Relaxed crystal structures

PNF2 (Cmc21), relaxed in rev-vdW-DF2:
{"group": "Cmc2_1", "cell": {"a": 8.595, "b": 5.281, "c": 4.941}, "sites": [["P", "4a", 0, 0.1408, 0], ["N", "4a", 0, 0.0984, 0.3138], ["F", "8b", 0.1377, 0.3221, 0.9307]]}

CuPN2 (I-42d), relaxed in rev-vdW-DF2:
{"group": "I-42d", "cell": {"a": 4.465, "c": 7.758}, "sites": [["Cu", "4a", 0, 0, 0], ["P", "4b", 0, 0, 0.5], ["N", "8d", 0.3312, 0.25, 0.125]]}

Th3P2N2 (R-3m), relaxed in rev-vdW-DF2:
{"group": "R-3m", "cell": {"a": 4.074, "c": 31.179}, "sites": [["Th", "3a", 0, 0, 0], ["Th", "6c", 0, 0, 0.2134], ["P", "6c", 0, 0, 0.3863], ["N", "6c", 0, 0, 0.1374]]}

Zn2PN3 (Cmc21), relaxed in rev-vdW-DF2:
{"group": "Cmc2_1", "cell": {"a": 9.352, "b": 5.467, "c": 4.969}, "sites": [["Zn", "8b", 0.1647, 0.1589, 0], ["P", "4a", 0, 0.3402, 0.4856], ["N", "4a", 0, 0.3801, 0.8321], ["N", "8b", 0.145, 0.1957, 0.4022]]}

LaZn2PN4 (I-42m), relaxed in rev-vdW-DF2:
{"group": "I-42m", "cell": {"a": 5.259, "c": 6.927}, "sites": [["La", "2a", 0, 0, 0], ["Zn", "4d", 0, 0.5, 0.25], ["P", "2b", 0, 0, 0.5], ["N", "8i", 0.1855, 0.1855, 0.3647]]}

CsPN2 (C2/c), relaxed in rev-vdW-DF2:
{"group": "C2/c", "cell": {"a": 6.56, "b": 11.037, "c": 4.572, "beta": 109.45}, "sites": [["Cs", "4e", 0, 0.1554, 0.25], ["P", "4e", 0, 0.5013, 0.25], ["N", "8f", 0.1416, 0.4224, 0.0696]]}

CsPN2 (Cmce), relaxed in rev-vdW-DF2:
{"group": "Cmce", "cell": {"a": 5.341, "b": 13.907, "c": 7.481}, "sites": [["Cs", "8f", 0, 0.3288, 0.0656], ["P", "8f", 0, 0.0349, 0.1421], ["N", "8f", 0, 0.0795, 0.9313], ["N", "8e", 0.25, 0.0701, 0.25]]}
